Relaxed structures: R-3c Fe2O3(10-11) on Fm-3m YN(100)

2 cells of Fe2O3(10-11) on 4 of YN(100), with [1-210] along [001]; the film is strained by +2.1% and −2.1% in the plane and +0.2% along its normal. The learned potential PET-MAD placed the film on the substrate, for up to three pairs of terminations. DFT then relaxed up to 6 Å on each side of the interface, with the rest of the substrate held and the rest of the film rigid, and the same atoms of each slab alone.

The interface (44 Fe, 40 N, 66 O and 40 Y atoms), relaxed in r2SCAN+rVV10:
190
Lattice="3.4554 3.4554 0 -6.9108 6.9108 0 0 0 60.48" pbc="T T F"
N -0.005 3.452 7.223
N 3.451 3.452 7.223
Y -1.728 5.181 7.186
Y 1.728 5.181 7.186
N -3.46 6.907 7.223
N -0.005 6.907 7.223
Y -5.183 8.636 7.186
Y -1.728 8.636 7.186
N 1.723 1.727 9.55
Y -3.452 3.456 9.568
Y 0.003 3.456 9.568
N -1.733 5.182 9.55
N 1.723 5.182 9.55
Y -6.907 6.911 9.568
Y -3.452 6.911 9.568
N -1.733 8.638 9.55
N 0 0 12.021
Y -1.728 1.728 12.021
Y 1.728 1.728 12.021
N -3.455 3.455 12.021
N 0 3.455 12.021
Y -5.183 5.183 12.021
Y -1.728 5.183 12.021
N -3.455 6.911 12.021
Y 0 0 14.464
N -1.728 1.728 14.464
N 1.728 1.728 14.464
Y -3.455 3.455 14.464
Y 0 3.455 14.464
N -5.183 5.183 14.464
N -1.728 5.183 14.464
Y -3.455 6.911 14.464
N 0 0 16.907
Y -1.728 1.728 16.907
Y 1.728 1.728 16.907
N -3.455 3.455 16.907
N 0 3.455 16.907
Y -5.183 5.183 16.907
Y -1.728 5.183 16.907
N -3.455 6.911 16.907
Y 0 0 19.351
N -1.728 1.728 19.351
N 1.728 1.728 19.351
Y -3.455 3.455 19.351
Y 0 3.455 19.351
N -5.183 5.183 19.351
N -1.728 5.183 19.351
Y -3.455 6.911 19.351
N 0 0 21.794
Y -1.728 1.728 21.794
Y 1.728 1.728 21.794
N -3.455 3.455 21.794
N 0 3.455 21.794
Y -5.183 5.183 21.794
Y -1.728 5.183 21.794
N -3.455 6.911 21.794
Y 0 0 24.237
N -1.728 1.728 24.237
N 1.728 1.728 24.237
Y -3.455 3.455 24.237
Y 0 3.455 24.237
N -5.183 5.183 24.237
N -1.728 5.183 24.237
Y -3.455 6.911 24.237
N -3.465 3.473 26.637
Y -1.683 5.184 26.63
Y -1.69 1.692 26.701
Y 1.676 1.742 26.71
N 0.027 3.457 26.687
Y -5.202 5.215 26.669
N -3.458 6.912 26.674
N -3.492 10.327 26.699
N -1.686 1.823 29
Y -3.323 3.454 28.973
N -1.669 5.203 29.043
Y -3.488 6.993 29.011
N -5.176 5.219 29.098
N -5.283 8.46 29.193
Y 0.022 3.468 29.327
Y 3.321 3.429 29.351
Fe -1.676 5.615 30.942
O 1.619 3.331 31.042
Fe -4.705 5.257 31.117
O -0.5 7.023 31.057
O -3.29 6.477 31.184
Fe 1.338 1.506 31.46
O -6.11 6.514 31.535
O -0.636 4.34 31.706
Fe 1.345 4.684 32.29
O -0.309 1.826 32.53
O -4.583 8.308 33.067
O -2.746 2.858 33.188
O -4.639 4.981 33.257
Fe -2.938 9.062 33.321
Fe -1.078 3.646 33.413
O 0.95 3.743 33.91
Fe -0.744 6.869 34.179
Fe 0.875 1.746 34.286
O -1.61 5.182 34.527
O -6.663 6.904 34.656
O -2.772 7.632 35.105
O -0.915 2.467 35.157
Fe 1.875 4.172 35.528
Fe -3.263 5.913 35.534
O 1.793 2.134 35.931
O -3.425 3.876 35.888
Fe -1.356 3.91 36.313
Fe -3.069 9.068 36.297
O 0.394 4.609 36.687
O -4.789 6.337 36.687
O -0.364 0.527 37.182
O -2.092 5.71 37.182
Fe -0.327 6.364 37.549
Fe -5.51 8.092 37.549
O -1.725 2.972 37.962
O -3.452 8.155 37.962
Fe 1.63 4.429 38.385
Fe -3.553 6.156 38.385
O 1.005 2.652 38.751
O -4.178 4.38 38.751
O -0.189 5.153 39.249
O -5.372 6.88 39.249
Fe -0.81 3.375 39.618
Fe -2.538 8.558 39.618
O -0.913 1.377 40.04
O -2.64 6.56 40.04
Fe 1.146 1.44 40.454
Fe -0.582 6.623 40.454
O -2.273 3.821 40.819
O -4.001 9.004 40.819
O 0.425 3.194 41.314
O -4.759 4.922 41.314
Fe 2.189 3.848 41.681
Fe -2.994 5.576 41.681
O -0.936 5.639 42.094
O -6.119 7.367 42.094
Fe -1.037 3.64 42.517
Fe -2.765 8.823 42.517
O -1.661 1.863 42.883
O -3.389 7.046 42.883
O 2.327 2.637 43.381
O -2.856 4.364 43.381
Fe -0.022 6.042 43.75
Fe -5.205 7.77 43.75
O -0.124 4.044 44.172
O -5.307 5.771 44.172
Fe 1.934 4.106 44.586
Fe -3.249 5.834 44.586
O 0.243 1.305 44.951
O -1.485 6.488 44.951
O -2.242 2.406 45.447
O -3.97 7.589 45.447
Fe -0.478 3.059 45.813
Fe -2.206 8.242 45.813
O 1.58 3.123 46.226
O -3.603 4.851 46.226
Fe -0.249 6.307 46.649
Fe -5.432 8.035 46.649
O -0.873 4.53 47.015
O -6.056 6.258 47.015
O -0.34 1.848 47.513
O -2.067 7.031 47.513
Fe 2.494 3.526 47.882
Fe -2.689 5.253 47.882
O -2.74 3.262 48.229
O -4.468 8.445 48.229
Fe -0.727 3.293 48.719
Fe -2.454 8.476 48.719
O 1.007 3.95 49.101
O -4.176 5.677 49.101
O -1.48 5.096 49.556
O -6.663 6.824 49.556
Fe 0.279 5.764 49.786
Fe -4.904 7.492 49.786
O -1.245 2.31 50.343
O -2.973 7.493 50.343
Fe 2.216 3.782 50.863
Fe -2.967 5.51 50.863
O 1.72 1.987 51.001
O -3.463 3.715 51.001
O 0.363 4.326 51.785
O -4.821 6.054 51.785
Fe -0.72 2.843 52.127
Fe -2.447 8.026 52.127
O -0.224 1.013 52.44
O -1.952 6.196 52.44
Fe -0.107 6.034 52.554
Fe -5.291 7.762 52.554
O -2.047 3.132 53.327
O -3.775 8.315 53.327

The strained slab of R-3c Fe2O3(10-11) alone (44 Fe and 66 O atoms), relaxed in r2SCAN+rVV10:
110
Lattice="3.4554 3.4554 0 -6.9108 6.9108 0 0 0 35.84" pbc="T T F"
O 1.643 2.912 6.728
O -3.541 4.639 6.727
Fe 1.083 1.364 7.409
Fe -0.645 6.547 7.409
O -0.5 4.7 7.544
O -5.683 6.427 7.543
Fe 1.348 4.266 7.879
Fe -3.835 5.994 7.879
O -0.55 1.823 8.255
O -2.277 7.006 8.254
O -2.926 3.197 8.957
O -4.653 8.381 8.957
Fe -1.158 3.701 9.135
Fe -2.885 8.884 9.135
O 0.867 3.713 9.659
O -4.315 5.441 9.659
Fe 0.798 1.729 10.174
Fe -0.93 6.912 10.174
O -1.546 5.144 10.435
O -6.729 6.872 10.435
O -1.003 2.471 10.908
O -2.731 7.654 10.908
Fe 1.795 4.182 11.295
Fe -3.388 5.91 11.295
O 1.744 2.145 11.757
O -3.439 3.873 11.757
Fe -1.391 3.929 12.118
Fe -3.118 9.112 12.118
O 0.354 4.625 12.506
O -4.83 6.352 12.506
O -0.404 0.543 13.002
O -2.132 5.726 13.002
Fe -0.368 6.379 13.368
Fe -5.551 8.107 13.368
O -1.765 2.987 13.781
O -3.492 8.171 13.781
Fe 1.59 4.444 14.204
Fe -3.594 6.172 14.204
O 0.965 2.667 14.57
O -4.218 4.395 14.57
O -0.229 5.168 15.068
O -5.412 6.896 15.068
Fe -0.85 3.39 15.437
Fe -2.578 8.573 15.437
O -0.953 1.392 15.859
O -2.681 6.575 15.859
Fe 1.105 1.455 16.273
Fe -0.622 6.638 16.273
O -2.313 3.836 16.638
O -4.041 9.019 16.638
O 0.384 3.21 17.134
O -4.799 4.937 17.134
Fe 2.149 3.863 17.5
Fe -3.034 5.591 17.5
O -0.976 5.654 17.913
O -6.159 7.382 17.913
Fe -1.077 3.656 18.336
Fe -2.805 8.839 18.336
O -1.702 1.879 18.703
O -3.429 7.062 18.703
O 2.287 2.652 19.201
O -2.896 4.38 19.201
Fe -0.062 6.057 19.569
Fe -5.245 7.785 19.569
O -0.164 4.059 19.991
O -5.348 5.787 19.991
Fe 1.894 4.122 20.405
Fe -3.289 5.85 20.405
O 0.203 1.32 20.77
O -1.525 6.503 20.77
O -2.283 2.421 21.266
O -4.01 7.604 21.266
Fe -0.518 3.075 21.632
Fe -2.246 8.258 21.632
O 1.54 3.138 22.045
O -3.643 4.866 22.045
Fe -0.289 6.323 22.468
Fe -5.472 8.05 22.468
O -0.913 4.546 22.835
O -6.096 6.273 22.835
O -0.38 1.863 23.333
O -2.108 7.047 23.333
Fe 2.454 3.541 23.701
Fe -2.729 5.269 23.701
O -2.78 3.277 24.048
O -4.508 8.46 24.048
Fe -0.767 3.308 24.538
Fe -2.495 8.492 24.538
O 0.967 3.965 24.921
O -4.216 5.693 24.921
O -1.521 5.111 25.376
O -6.704 6.839 25.376
Fe 0.239 5.779 25.605
Fe -4.944 7.507 25.605
O -1.285 2.326 26.162
O -3.013 7.509 26.162
Fe 2.176 3.798 26.683
Fe -3.007 5.525 26.683
O 1.68 2.002 26.821
O -3.503 3.73 26.821
O 0.322 4.341 27.605
O -4.861 6.069 27.605
Fe -0.76 2.858 27.946
Fe -2.487 8.041 27.946
O -0.265 1.028 28.259
O -1.992 6.211 28.259
Fe -0.148 6.05 28.373
Fe -5.331 7.777 28.373
O -2.087 3.147 29.146
O -3.815 8.33 29.146
